Relaxed structures from a DFT study of these cases:
- an O vacancy with added F near the interface of HfO2 on Si(001)
- an O vacancy near the interface of HfO2 on Si(001)

They can include metastable forms and reference structures, such as a clean host or a free molecule. Learned potentials proposed many of the starting structures, and made any amorphous part.

A periodic cell (FH4Hf39O89Si104, net moment 1 μB), relaxed in r2SCAN:
237
Lattice="10.8885 0 0 0 10.8885 0 -0.3885 -0.5417 31.6355" pbc="T T T"
O 1.322 9.332 0.157
O 1.191 4.137 0.27
Si 7.64 8.37 0.374
Si 0.158 10.467 0.398
Si 5.363 10.703 0.416
Si 2.403 3.059 0.535
Si 10.867 5.177 0.648
Si 7.446 3.165 0.727
Si 5.829 4.96 0.719
Si 2.39 8.204 0.676
Si 1.234 1.299 1.67
Si 9.324 9.462 1.687
Si 6.537 1.322 1.832
Si 9.303 4.009 1.917
Si 3.973 4.09 1.919
Si 6.697 6.782 1.887
Si 3.929 9.487 1.863
Si 1.141 6.732 1.962
Si 8.01 -0.037 3.101
Si 10.724 2.585 3.136
Si 2.55 -0.002 3.162
Si 5.28 8.109 3.215
Si 10.625 8.134 3.191
Si 5.215 2.64 3.27
Si 2.584 5.424 3.262
Si 8.05 5.455 3.284
Si 9.351 1.285 4.529
Si 1.189 3.998 4.521
Si 1.154 9.505 4.505
Si 6.662 9.498 4.518
Si 3.872 1.297 4.615
Si 6.624 4.044 4.558
Si 3.91 6.787 4.609
Si 9.381 6.786 4.645
Si 5.286 -0.061 5.908
Si 10.694 -0.058 5.909
Si 2.522 2.675 5.942
Si 7.998 2.669 5.891
Si 5.264 5.393 5.935
Si 10.754 5.38 5.918
Si 2.513 8.149 5.904
Si 7.982 8.148 5.935
Si 1.156 1.309 7.274
Si 6.636 1.312 7.274
Si 3.898 4.034 7.301
Si 9.36 4.03 7.251
Si 1.2 6.756 7.292
Si 6.625 6.769 7.272
Si 3.901 9.479 7.258
Si 9.349 9.485 7.303
Si 2.539 -0.048 8.604
Si 5.271 2.664 8.647
Si 10.7 2.678 8.628
Si 8.005 5.404 8.598
Si 5.242 8.106 8.622
Si 10.709 8.11 8.65
Si 7.983 -0.045 8.66
Si 2.551 5.4 8.671
Si 3.874 1.295 9.987
Si 9.356 1.329 10.003
Si 1.165 4.024 10.007
Si 6.655 4.059 9.967
Si 9.345 6.736 10.002
Si 3.924 6.758 10.028
Si 1.205 9.482 9.984
Si 6.591 9.46 9.989
Si 5.211 -0.081 11.347
Si 10.745 -0.028 11.336
Si 8.014 2.726 11.343
Si 7.939 8.074 11.336
Si 2.521 2.652 11.361
Si 5.3 5.378 11.363
Si 10.707 5.387 11.38
Si 2.551 8.128 11.366
Si 6.574 1.367 12.585
Si 9.338 9.473 12.584
Si 3.911 4.007 12.68
Si 1.212 6.746 12.711
Si 1.182 1.311 12.782
Si 9.369 4.04 12.788
Si 6.628 6.715 12.781
Si 3.879 9.46 12.788
Si 7.97 0.016 13.822
Si 10.658 8.117 13.961
Si 5.234 2.635 14.056
Si 2.623 5.383 14.058
Si 5.235 8.06 14.137
Si 2.532 -0.044 14.178
Si -0.119 2.719 14.182
Si 7.987 5.36 14.193
Si 6.684 9.561 15.192
Si 9.216 1.328 15.297
Si 9.455 6.737 15.445
Si 1.103 9.409 15.399
Si 6.548 3.959 15.468
Si 1.355 4.059 15.539
Si 3.943 1.297 15.552
Si 3.928 6.666 15.576
Si 8.107 8.315 16.503
Si 10.325 -0.279 16.556
Si 2.005 7.616 16.621
Si 5.537 0.007 16.737
Si 0.371 5.851 16.72
Si 7.632 2.33 16.775
Si 3.099 3.061 16.897
O 9.194 9.488 17.226
O 6.61 1.137 17.321
Si 4.593 5.067 17.342
O 6.975 7.645 17.436
O 10.642 0.462 17.996
H 8.32 2.911 17.953
H 2.227 8.071 18.011
O 4.985 9.957 17.98
O 0.027 5.431 18.241
F 3.321 5.526 18.335
O 2.576 2.513 18.403
O 5.805 5.239 18.413
Hf 5.979 8.191 19.083
Hf 9.298 10.28 19.32
Hf 1.079 1.467 19.439
O 7.746 9.075 19.454
O 1.679 10.342 19.528
O 3.929 7.938 19.582
Hf 3.654 10.024 19.737
O 10.623 2.854 19.768
O 8.125 0.918 19.891
O 8.637 6.166 19.857
O 4.33 1.043 20.031
Hf 10.161 4.869 19.98
O 5.971 2.942 20.115
Hf 3.932 3.141 20.301
Hf 6.818 4.915 20.347
O 10.119 8.767 20.333
O 8.526 3.778 20.611
O 2.463 4.527 20.61
O 6.523 7.08 20.61
O 5.507 9.728 20.622
O 10.54 0.421 20.767
Hf 6.287 0.884 20.819
O 4.822 5.044 21.033
O 2.093 1.955 21.104
Hf 3.354 6.607 21.109
Hf 8.383 7.815 21.131
Hf 9.237 2.031 21.381
Hf 0.867 9.605 21.502
O 0.343 5.3 21.582
O 1.54 7.666 21.576
O 2.957 10.06 21.66
O 7.564 9.999 21.941
O 7.353 1.961 22.21
O 4.044 2.888 22.32
O 4.47 7.661 22.284
Hf 1.669 3.841 22.371
O 9.161 6.395 22.431
O 6.914 4.988 22.453
O -0.218 2.847 22.581
O 5.252 0.488 22.678
Hf 3.198 0.878 22.773
Hf 5.679 9.141 22.791
O 10.216 8.777 22.879
O 3.079 5.482 22.959
Hf 0.187 6.801 23.014
Hf 5.057 4.558 23.22
O 7.401 7.978 23.182
O 1.101 -0.219 23.275
O 9.259 0.758 23.394
O 2.043 2.258 23.724
Hf 8.618 9.768 23.709
Hf 7.847 6.024 23.996
Hf 0.207 1.488 24.113
Hf 6.785 1.509 24.102
O 0.896 5.068 24.081
O 6.051 3.29 24.403
O 1.666 7.755 24.357
O 3.321 -0.248 24.507
O 5.746 6.013 24.517
O 6.668 10.372 24.499
O 9.965 6.68 24.848
O 4.962 8.597 24.762
Hf 2.653 6.019 24.968
O 3.682 4.255 25.11
O 8.564 4.457 25.215
Hf 1.674 9.595 25.285
O 5.117 1.377 25.585
O 0.256 2.884 25.554
O 8.886 9.646 25.703
O 0.74 0.42 25.815
O 8.02 1.541 25.756
Hf 10.532 4.833 25.782
O 7.669 7.096 25.805
Hf 4.81 10.301 25.903
Hf 5.695 7.272 26.107
Hf 4.375 3.013 26.438
O 3.686 6.849 26.514
O 1.428 5.69 26.562
Hf 9.424 7.798 26.567
O 0.364 8.728 26.744
Hf 7.801 3.313 26.831
O 3.072 9.502 26.797
O 5.941 4.21 26.904
O 6.239 9.208 27.061
Hf 8.026 -0.117 27.303
Hf 0.482 1.849 27.374
O 2.506 2.718 27.365
O 9.775 3.405 27.363
O 9.896 6.016 27.515
O 4.509 0.346 27.938
O 9.827 0.517 27.875
O 7.097 1.716 28
Hf 2.349 6.69 28.137
O 6.146 6.746 28.112
O 8.906 8.919 28.214
O 1.445 0.239 28.561
O 7.833 4.337 28.745
O 3.683 5.304 28.698
Hf -0.058 9.739 28.695
O 4.743 2.967 28.776
Hf 3.137 9.949 28.812
Hf 5.87 4.905 28.887
Hf 10.086 4.647 29.024
O 1.654 8.485 29.014
O 0.528 2.999 29.105
O 6.95 -0.426 29.192
Hf 2.504 3.643 29.175
O 1.203 5.391 29.195
O 4.392 8.453 29.241
Hf 6.376 8.495 29.179
Hf 5.654 1.183 29.278
O 7.497 7.353 30.483
O 10.209 10.244 30.521
O 4.435 -0.029 30.642
O 2.78 2.424 30.739
O 5.367 4.865 30.803
H 7.267 2.289 30.881
O 9.766 5.121 30.923
H 2.652 6.983 31.157
O 6.093 9.012 31.57

A periodic cell (FH4Hf39O89Si104, charge -1), relaxed in r2SCAN:
237
Lattice="10.8885 0 0 0 10.8885 0 -0.3885 -0.5417 31.6355" pbc="T T T"
O 1.301 9.337 0.158
O 1.168 4.134 0.276
Si 7.625 8.376 0.387
Si 0.142 10.479 0.392
Si 5.344 10.701 0.424
Si 2.393 3.071 0.536
Si 10.854 5.187 0.645
Si 7.421 3.176 0.73
Si 5.808 4.973 0.722
Si 2.37 8.212 0.682
Si 1.216 1.311 1.667
Si 9.306 9.479 1.686
Si 6.51 1.333 1.833
Si 9.279 4.027 1.912
Si 3.95 4.108 1.924
Si 6.672 6.793 1.895
Si 3.903 9.498 1.87
Si 1.118 6.744 1.965
Si 7.985 -0.022 3.1
Si 10.699 2.6 3.129
Si 2.523 0.012 3.166
Si 5.252 8.121 3.22
Si 10.601 8.149 3.191
Si 5.189 2.654 3.272
Si 2.558 5.439 3.267
Si 8.024 5.465 3.288
Si 9.322 1.305 4.526
Si 1.155 4.014 4.518
Si 1.124 9.521 4.508
Si 6.633 9.516 4.516
Si 3.842 1.315 4.616
Si 6.594 4.06 4.562
Si 3.878 6.806 4.613
Si 9.351 6.804 4.643
Si 5.254 -0.044 5.907
Si 10.661 -0.039 5.907
Si 2.487 2.694 5.938
Si 7.968 2.685 5.893
Si 5.229 5.412 5.937
Si 10.721 5.397 5.916
Si 2.481 8.167 5.908
Si 7.95 8.167 5.931
Si 1.121 1.331 7.271
Si 6.599 1.331 7.275
Si 3.854 4.058 7.298
Si 9.325 4.052 7.252
Si 1.161 6.775 7.293
Si 6.589 6.794 7.269
Si 3.868 9.501 7.259
Si 9.309 9.507 7.3
Si 2.503 -0.024 8.6
Si 5.225 2.688 8.637
Si 10.665 2.699 8.627
Si 7.961 5.426 8.593
Si 5.21 8.131 8.623
Si 10.664 8.13 8.645
Si 7.945 -0.025 8.662
Si 2.508 5.421 8.675
Si 3.834 1.324 9.984
Si 9.315 1.357 9.999
Si 1.119 4.047 10.016
Si 6.6 4.086 9.955
Si 3.887 6.782 10.022
Si 9.292 6.762 9.996
Si 1.161 9.507 9.97
Si 6.55 9.49 9.999
Si 10.706 -0.004 11.325
Si 7.955 2.752 11.321
Si 7.888 8.091 11.345
Si 2.514 8.163 11.344
Si 5.172 -0.038 11.351
Si 2.484 2.675 11.367
Si 5.249 5.398 11.364
Si 10.641 5.41 11.374
Si 6.532 1.414 12.599
Si 9.298 9.498 12.573
Si 3.874 4.023 12.698
Si 1.174 6.769 12.667
Si 1.137 1.333 12.779
Si 9.27 4.076 12.775
Si 6.561 6.739 12.793
Si 3.829 9.504 12.773
Si 7.929 0.041 13.811
Si 10.646 8.147 13.922
Si 2.549 5.408 14.03
Si 5.214 2.674 14.093
Si 10.674 2.742 14.123
Si 5.143 8.084 14.122
Si 2.506 -0.001 14.188
Si 7.899 5.372 14.216
Si 6.61 9.592 15.149
Si 9.177 1.348 15.293
Si 9.419 6.775 15.375
Si 1.073 9.431 15.389
Si 1.213 4.088 15.462
Si 3.891 1.367 15.583
Si 6.439 4.031 15.598
Si 3.835 6.676 15.56
Si 8.102 8.368 16.41
Si 10.311 -0.248 16.529
Si 1.944 7.624 16.602
Si 5.504 0.006 16.749
Si 0.292 5.876 16.678
Si 7.598 2.33 16.762
Si 2.945 3.199 16.818
Si 4.805 5.023 17.082
O 9.166 9.521 17.175
O 6.615 1.101 17.32
O 7.047 7.612 17.336
O 10.636 0.432 17.996
H 8.297 2.889 17.952
H 2.166 8.034 18.009
O 5.01 9.877 17.964
O -0.013 5.42 18.202
O 2.472 2.542 18.305
F 4.961 3.538 18.342
O 5.369 5.926 18.359
Hf 5.94 7.911 18.969
Hf 9.261 10.213 19.287
Hf 1.112 1.437 19.382
O 7.731 8.964 19.407
O 1.754 10.338 19.507
O 3.891 7.919 19.606
Hf 3.743 10.005 19.722
O -0.239 2.82 19.761
O 8.155 0.883 19.904
O 8.625 6.085 19.868
O 4.424 1.052 19.975
Hf 10.193 4.826 19.965
Hf 4.04 3.132 20.209
O 10.136 8.735 20.312
O 6.106 2.921 20.416
O 2.574 4.556 20.498
Hf 6.922 4.874 20.572
O 10.579 0.366 20.742
O 8.619 3.74 20.735
O 6.543 7.042 20.664
O 5.514 9.697 20.687
Hf 6.346 0.853 20.863
O 2.147 1.961 21.053
O 4.894 5.04 21.083
Hf 3.389 6.599 21.12
Hf 8.38 7.823 21.113
Hf 9.32 1.957 21.404
O 0.418 5.266 21.54
Hf 0.905 9.599 21.472
O 1.568 7.649 21.572
O 2.983 10.072 21.646
O 7.642 9.929 21.91
O 7.47 1.852 22.301
O 4.027 2.909 22.312
Hf 1.755 3.796 22.29
O 4.49 7.633 22.334
O 9.189 6.365 22.416
O -0.132 2.809 22.568
O 6.975 4.905 22.564
O 5.284 0.495 22.702
Hf 3.238 0.873 22.751
Hf 5.717 9.11 22.774
O 3.078 5.455 22.947
O 10.261 8.75 22.873
Hf 0.213 6.771 22.977
Hf 5.038 4.529 23.24
O 7.434 7.949 23.199
O 1.155 -0.243 23.277
O 9.389 0.688 23.392
O 2.099 2.251 23.719
Hf 8.673 9.743 23.705
Hf 7.904 6.034 24.034
Hf 0.279 1.476 24.113
Hf 6.788 1.479 24.145
O 0.906 5.051 24.071
O 1.681 7.74 24.348
O 3.362 -0.265 24.507
O 5.971 3.236 24.458
O 5.791 5.984 24.535
O 6.718 10.343 24.475
O 9.979 6.663 24.841
O 5 8.573 24.778
Hf 2.646 6.013 24.955
O 3.693 4.265 25.097
O 8.586 4.431 25.24
Hf 1.709 9.587 25.258
O 5.16 1.319 25.649
O 0.296 2.871 25.562
O 8.916 9.624 25.71
O 0.796 0.408 25.825
O 8.054 1.521 25.766
Hf 10.564 4.812 25.772
O 7.701 7.082 25.838
Hf 4.821 10.258 25.922
Hf 5.718 7.239 26.106
Hf 4.434 3.014 26.391
O 3.701 6.837 26.502
O 1.447 5.678 26.565
Hf 9.468 7.784 26.572
O 0.399 8.719 26.742
O 3.086 9.485 26.806
Hf 7.847 3.289 26.861
O 5.986 4.194 26.916
O 6.271 9.187 27.076
Hf 8.056 -0.146 27.308
O 2.562 2.699 27.348
Hf 0.526 1.834 27.373
O 9.817 3.386 27.377
O 9.931 5.999 27.52
O 9.861 0.503 27.866
O 4.538 0.302 27.965
O 7.132 1.688 28.015
Hf 2.389 6.685 28.13
O 6.168 6.723 28.121
O 8.947 8.904 28.219
O 1.474 0.23 28.578
O 3.724 5.29 28.675
Hf -0.032 9.727 28.695
O 4.782 2.947 28.792
O 7.866 4.315 28.763
Hf 3.153 9.935 28.826
Hf 5.903 4.885 28.897
Hf 10.146 4.638 29.024
O 1.667 8.469 29.023
O 0.584 2.988 29.1
O 6.977 -0.453 29.212
Hf 2.562 3.626 29.155
O 1.253 5.378 29.198
O 4.389 8.411 29.238
Hf 6.373 8.476 29.179
Hf 5.683 1.158 29.284
O 7.49 7.352 30.5
O 10.209 10.256 30.512
O 4.423 -0.049 30.639
O 2.792 2.438 30.753
O 5.359 4.877 30.806
H 7.247 2.3 30.885
O 9.78 5.136 30.909
H 2.638 6.989 31.169
O 6.073 9.009 31.587

A periodic cell (FH4Hf39O89Si104, charge -1), relaxed in r2SCAN:
237
Lattice="10.8885 0 0 0 10.8885 0 -0.3885 -0.5417 31.6355" pbc="T T T"
O 1.3 9.361 0.141
O 1.172 4.177 0.262
Si 7.65 8.424 0.377
Si 0.138 10.496 0.383
Si 5.381 10.765 0.385
Si 2.382 3.098 0.535
Si 10.843 5.214 0.636
Si 7.424 3.205 0.723
Si 5.808 5.001 0.714
Si 2.376 8.241 0.665
Si 1.21 1.336 1.659
Si 9.316 9.508 1.702
Si 6.521 1.37 1.841
Si 3.924 9.54 1.824
Si 3.953 4.13 1.918
Si 9.28 4.052 1.913
Si 6.677 6.83 1.874
Si 1.117 6.775 1.951
Si 2.537 0.035 3.146
Si 7.991 0.008 3.109
Si 10.699 2.624 3.13
Si 5.256 8.159 3.198
Si 10.612 8.174 3.199
Si 5.193 2.684 3.279
Si 2.557 5.465 3.258
Si 8.024 5.499 3.282
Si 9.331 1.33 4.535
Si 1.161 4.037 4.518
Si 1.142 9.549 4.508
Si 6.636 9.539 4.515
Si 3.844 1.335 4.614
Si 6.601 4.093 4.568
Si 3.883 6.838 4.598
Si 9.355 6.827 4.648
Si 5.258 -0.024 5.912
Si 10.675 -0.014 5.913
Si 2.489 2.711 5.942
Si 7.976 2.711 5.901
Si 5.231 5.449 5.936
Si 10.726 5.416 5.922
Si 2.493 8.189 5.912
Si 7.952 8.189 5.937
Si 1.127 1.352 7.29
Si 6.607 1.351 7.28
Si 3.86 4.082 7.293
Si 9.335 4.07 7.268
Si 1.171 6.793 7.298
Si 6.593 6.82 7.285
Si 3.878 9.518 7.273
Si 9.318 9.53 7.301
Si 2.515 -0.006 8.616
Si 5.238 2.718 8.634
Si 7.967 5.444 8.605
Si 10.67 8.148 8.645
Si 7.955 -0.007 8.672
Si 10.67 2.717 8.658
Si 2.513 5.43 8.685
Si 5.216 8.153 8.654
Si 3.851 1.362 9.983
Si 9.314 1.37 10.031
Si 6.616 4.095 9.975
Si 3.898 6.773 10.041
Si 9.306 6.776 10.003
Si 1.17 9.512 9.977
Si 6.566 9.517 10.027
Si 1.129 4.062 10.051
Si 10.72 0.004 11.338
Si 2.506 8.143 11.347
Si 5.191 0.025 11.361
Si 2.513 2.692 11.396
Si 7.954 2.767 11.371
Si 5.266 5.39 11.396
Si 10.642 5.433 11.405
Si 7.902 8.09 11.359
Si 9.306 9.503 12.579
Si 6.514 1.472 12.688
Si 1.185 6.756 12.719
Si 3.845 9.517 12.702
Si 1.155 1.343 12.789
Si 3.882 4.044 12.76
Si 9.277 4.093 12.826
Si 6.569 6.747 12.82
Si 7.942 0.051 13.808
Si 10.648 8.151 13.949
Si 2.511 -0.067 14.139
Si -0.151 2.782 14.149
Si 2.618 5.455 14.113
Si 5.112 8.105 14.072
Si 5.164 2.702 14.248
Si 7.896 5.387 14.297
Si 6.634 9.552 15.106
Si 9.267 1.314 15.25
Si 9.469 6.755 15.429
Si 1.128 9.386 15.412
Si 1.343 4.038 15.542
Si 3.866 1.213 15.609
Si 4.036 6.643 15.582
Si 6.511 3.985 15.773
Si 8.138 8.385 16.399
Si 10.385 -0.255 16.521
Si 2.085 7.582 16.562
Si 0.397 5.861 16.691
Si 5.556 -0.065 16.752
Si 7.718 2.22 16.758
Si 2.229 2.264 16.929
O 9.188 9.531 17.166
O 6.678 1.026 17.306
O 7.048 7.81 17.412
H 8.454 2.728 17.946
Si 5.517 4.669 17.87
O 10.576 0.413 18.028
F 3.899 4.732 17.963
H 2.221 8.043 17.973
O 5.061 9.878 18.054
O 0.017 5.461 18.232
O 2.832 2.451 18.547
O 6.018 5.961 18.739
O 5.8 3.552 19.096
Hf 6.027 8.029 19.085
Hf 1.118 1.443 19.277
Hf 9.31 10.239 19.253
O 7.733 9.061 19.535
O 1.762 10.36 19.494
O 3.903 7.839 19.632
Hf 3.71 9.969 19.715
O -0.203 2.856 19.826
O 8.139 0.872 19.901
Hf 10.145 4.855 19.919
O 8.644 6.24 19.902
O 4.638 0.982 20.163
Hf 4.016 3.106 20.215
O 10.214 8.745 20.214
O 8.475 3.766 20.543
O 2.554 4.483 20.519
Hf 6.924 5.113 20.53
O 10.555 0.387 20.746
O 5.438 9.491 20.719
Hf 6.456 0.407 20.954
O 6.596 7.23 20.996
O 2.235 1.952 21.059
O 4.907 4.96 21.101
Hf 3.256 6.486 21.079
Hf 8.557 7.888 21.211
Hf 9.243 2.005 21.328
O 0.388 5.257 21.495
Hf 0.88 9.602 21.455
O 1.531 7.623 21.562
O 2.945 10.083 21.648
O 7.617 9.854 21.968
O 7.27 1.894 22.113
Hf 1.634 3.719 22.248
O 4.363 2.717 22.292
O 9.166 6.294 22.434
O 4.294 7.447 22.397
O 6.967 4.911 22.549
O -0.229 2.798 22.576
Hf 3.387 0.844 22.738
Hf 5.704 8.714 22.703
O 10.117 8.669 22.717
O 5.413 0.14 22.851
O 3.058 5.259 22.922
Hf 0.197 6.718 22.999
O 9.225 0.743 23.308
Hf 5.094 4.448 23.278
O 0.945 10.477 23.333
O 7.532 7.985 23.401
O 2.078 2.152 23.615
Hf 8.699 9.735 23.764
O 0.879 4.992 24.028
Hf 0.234 1.41 24.083
Hf 6.857 1.507 24.103
Hf 7.883 6.001 24.057
O 1.664 7.66 24.329
O 3.266 -0.33 24.465
O 6.288 3.319 24.517
O 5.745 6.035 24.491
O 5.119 8.643 24.703
O 9.986 6.655 24.836
Hf 2.67 5.916 24.916
O 6.926 -0.349 25.012
O 3.761 4.17 25.104
O 8.63 4.463 25.194
Hf 1.66 9.52 25.27
O 5.001 1.409 25.361
O 0.316 2.82 25.519
O 8.259 1.663 25.637
O 9.151 9.556 25.661
O 0.757 0.363 25.806
Hf -0.314 4.749 25.759
Hf 4.821 10.33 25.807
O 7.679 7.001 25.911
Hf 5.698 7.261 26.139
O 3.676 6.829 26.44
Hf 4.389 2.937 26.499
O 1.459 5.598 26.506
Hf 9.471 7.699 26.598
Hf 7.765 3.337 26.727
O 0.443 8.584 26.802
O 3.112 9.454 26.755
O 5.891 4.257 26.902
Hf 7.961 -0.144 27.035
O 6.208 9.167 27.058
O 9.761 3.356 27.317
Hf 0.442 1.798 27.355
O 2.501 2.711 27.363
O 9.939 5.935 27.501
O 6.896 1.673 27.657
O 4.454 0.418 27.829
O 9.778 0.468 27.79
Hf 2.29 6.675 28.077
O 6.123 6.761 28.147
O 8.867 8.869 28.16
O 1.408 0.218 28.527
O 7.813 4.279 28.708
O 3.648 5.33 28.677
Hf -0.11 9.739 28.67
Hf 3.132 9.928 28.738
O 4.737 2.985 28.786
Hf 5.855 4.911 28.88
Hf 10.056 4.574 29.01
O 1.689 8.476 29.018
O 6.994 -0.356 29.072
O 0.504 2.962 29.088
Hf 5.652 1.171 29.184
Hf 2.478 3.65 29.16
O 1.17 5.371 29.151
Hf 6.453 8.547 29.156
O 4.473 8.569 29.262
O 7.541 7.405 30.493
O 10.181 10.242 30.496
O 4.491 0.057 30.607
O 2.749 2.455 30.734
O 5.345 4.897 30.794
H 7.233 2.313 30.874
O 9.743 5.115 30.893
H 2.628 7.004 31.15
O 6.138 9.094 31.551

A periodic cell (FH4Hf39O89Si104, charge +1), relaxed in HSE06:
237
Lattice="10.8885 0 0 0 10.8885 0 -0.3885 -0.5417 31.6355" pbc="T T T"
O 1.348 9.37 0.182
O 1.203 4.15 0.292
Si 7.644 8.391 0.4
Si 0.173 10.491 0.416
Si 5.366 10.71 0.447
Si 2.417 3.08 0.555
Si 5.841 4.975 0.74
Si -0.004 5.193 0.664
Si 2.399 8.233 0.711
Si 7.455 3.188 0.761
Si 1.246 1.325 1.69
Si 9.336 9.488 1.702
Si 6.545 1.342 1.855
Si 9.318 4.035 1.935
Si 3.986 4.113 1.939
Si 6.705 6.803 1.904
Si 3.937 9.509 1.899
Si 1.149 6.755 1.981
Si 8.028 -0.008 3.117
Si 2.563 0.03 3.185
Si 10.741 2.614 3.151
Si 5.296 8.134 3.236
Si 10.637 8.163 3.207
Si 5.23 2.667 3.289
Si 2.602 5.455 3.279
Si 8.066 5.483 3.296
Si 9.37 1.316 4.544
Si 1.206 4.027 4.53
Si 1.169 9.534 4.52
Si 6.681 9.527 4.529
Si 3.887 1.328 4.632
Si 6.645 4.076 4.571
Si 3.928 6.818 4.628
Si 9.395 6.815 4.657
Si 5.307 -0.029 5.915
Si 10.716 -0.023 5.922
Si 2.54 2.709 5.95
Si 8.022 2.704 5.902
Si 5.291 5.433 5.948
Si 10.776 5.412 5.923
Si 2.534 8.185 5.917
Si 8.001 8.181 5.942
Si 1.18 1.346 7.284
Si 6.656 1.346 7.277
Si 3.921 4.071 7.296
Si 9.387 4.066 7.261
Si 1.22 6.787 7.296
Si 6.652 6.813 7.291
Si 3.926 9.518 7.268
Si 9.366 9.516 7.304
Si 2.569 -0.004 8.612
Si 5.293 2.708 8.638
Si 10.731 2.719 8.639
Si 8.038 5.444 8.607
Si 10.727 8.144 8.644
Si 5.274 8.161 8.638
Si 8.006 -0.01 8.656
Si 2.582 5.434 8.665
Si 3.906 1.352 9.989
Si 9.378 1.361 9.991
Si 1.211 4.063 10.015
Si 6.677 4.095 9.956
Si 3.953 6.792 10.015
Si 9.382 6.774 10.013
Si 1.222 9.518 9.966
Si 6.618 9.525 10.013
Si -0.118 0.009 11.316
Si 8.033 2.755 11.317
Si 7.969 8.116 11.335
Si 2.574 8.165 11.329
Si 5.25 0.018 11.368
Si 2.563 2.694 11.383
Si -0.121 5.433 11.384
Si 5.328 5.418 11.35
Si 6.607 1.469 12.647
Si 9.369 9.517 12.573
Si 3.964 4.059 12.7
Si 9.407 4.054 12.727
Si 1.28 6.795 12.721
Si 3.881 9.525 12.722
Si 1.204 1.337 12.77
Si 6.647 6.756 12.768
Si 8.006 0.059 13.815
Si 10.716 8.177 13.937
Si -0.124 2.73 14.14
Si 5.301 2.776 14.148
Si 2.701 5.437 14.087
Si 8.058 5.378 14.111
Si 5.217 8.137 14.056
Si 2.541 -0.034 14.153
Si 6.664 9.608 15.139
Si 9.252 1.327 15.312
Si 9.505 6.754 15.355
Si 1.122 9.429 15.435
Si 3.994 1.292 15.48
Si 1.314 4.122 15.454
Si 6.699 4.12 15.602
Si 3.981 6.8 15.595
Si 8.075 8.273 16.349
Si 2.011 7.621 16.642
Si 10.27 10.545 16.567
Si 5.54 0 16.739
Si 0.353 5.865 16.712
Si 7.691 2.318 16.785
Si 2.744 2.776 16.769
Si 5.84 5.952 16.951
O 6.845 7.379 17.135
O 9.108 9.402 17.155
O 6.609 1.151 17.28
F 3.785 3.689 17.695
O 1.982 1.993 17.94
O 4.984 9.902 17.943
H 8.374 2.819 18
H 2.206 8.047 18.044
O 10.466 0.32 18.059
O -0.056 5.409 18.205
O 5.719 5.834 18.584
Hf 5.907 8.01 19.151
O 7.691 8.859 19.264
Hf 9.146 10.193 19.329
Hf 0.912 1.348 19.458
O 1.624 10.259 19.546
O 3.867 7.922 19.617
Hf 3.632 10.038 19.689
O 10.519 2.819 19.782
O 8.02 0.876 19.886
O 4.296 1.094 19.889
O 8.522 6.114 19.855
Hf 10.078 4.831 19.955
O 5.966 3.02 20.075
Hf 3.946 3.197 20.308
O 10.078 8.714 20.293
O 2.48 4.582 20.49
Hf 6.821 4.943 20.513
O 5.483 9.73 20.577
O 8.482 3.761 20.692
O 10.427 0.344 20.787
Hf 6.196 0.927 20.772
O 6.486 7.157 20.827
O 2.083 2.02 20.989
O 4.806 5.062 21.099
Hf 3.299 6.618 21.172
Hf 8.397 7.817 21.203
Hf 9.177 1.983 21.398
O 0.312 5.263 21.528
Hf 0.824 9.555 21.472
O 1.495 7.628 21.588
O 2.918 10.079 21.609
O 7.691 9.796 21.808
O 7.28 1.905 22.206
O 4.044 2.86 22.282
Hf 1.616 3.807 22.282
O 9.121 6.327 22.431
O 4.377 7.686 22.356
O 6.887 4.916 22.543
O 5.207 0.423 22.616
O -0.25 2.809 22.552
Hf 5.713 9.08 22.745
Hf 3.167 0.827 22.77
O 10.18 8.707 22.839
O 3.01 5.431 22.944
Hf 0.144 6.749 23.015
O 1.065 -0.247 23.248
Hf 4.993 4.534 23.276
O 7.427 7.952 23.279
O 9.218 0.759 23.39
O 2.006 2.252 23.645
Hf 8.62 9.743 23.717
Hf 0.19 1.472 24.095
Hf 6.774 1.478 24.132
O 0.848 5.033 24.064
Hf 7.835 5.997 24.058
O 6.708 10.348 24.346
O 5.924 3.223 24.447
O 1.614 7.723 24.352
O 3.285 -0.257 24.508
O 5.732 5.995 24.537
O 4.995 8.605 24.762
O 9.922 6.641 24.85
Hf 2.599 5.997 24.969
O 3.661 4.257 25.102
O 8.547 4.403 25.24
Hf 1.639 9.566 25.292
O 0.253 2.851 25.546
O 5.146 1.295 25.622
O 8.862 9.599 25.703
O 0.719 0.395 25.788
O 7.99 1.503 25.775
Hf 10.517 4.793 25.789
O 7.654 7.028 25.872
Hf 4.751 10.254 25.931
Hf 5.683 7.262 26.122
Hf 4.415 2.996 26.397
O 3.659 6.846 26.488
O 1.414 5.665 26.561
Hf 9.415 7.764 26.59
O 0.345 8.709 26.739
O 3.037 9.496 26.804
Hf 7.823 3.278 26.897
O 5.964 4.173 26.916
O 6.227 9.195 27.053
Hf 8.027 -0.147 27.331
O 2.539 2.686 27.341
Hf 0.505 1.821 27.37
O 9.805 3.386 27.374
O 9.906 5.986 27.525
O 9.836 0.494 27.869
O 4.502 0.298 27.971
O 7.118 1.681 28.039
Hf 2.362 6.668 28.14
O 6.124 6.729 28.131
O 8.913 8.905 28.22
O 1.442 0.216 28.557
O 3.702 5.276 28.674
Hf -0.063 9.725 28.712
O 4.755 2.934 28.772
O 7.842 4.311 28.757
Hf 3.126 9.93 28.849
Hf 5.87 4.879 28.903
Hf 10.131 4.627 29.041
O 1.644 8.461 29.005
O 0.565 2.975 29.089
O 6.942 -0.461 29.195
Hf 2.538 3.609 29.161
O 1.235 5.361 29.191
O 4.365 8.419 29.236
Hf 6.351 8.471 29.205
Hf 5.651 1.15 29.295
O 7.486 7.368 30.508
O 10.228 10.249 30.533
O 4.434 -0.049 30.657
O 2.79 2.435 30.759
O 5.375 4.848 30.814
H 7.272 2.307 30.916
O 9.801 5.122 30.925
H 2.664 7.018 31.191
O 6.087 9.019 31.592
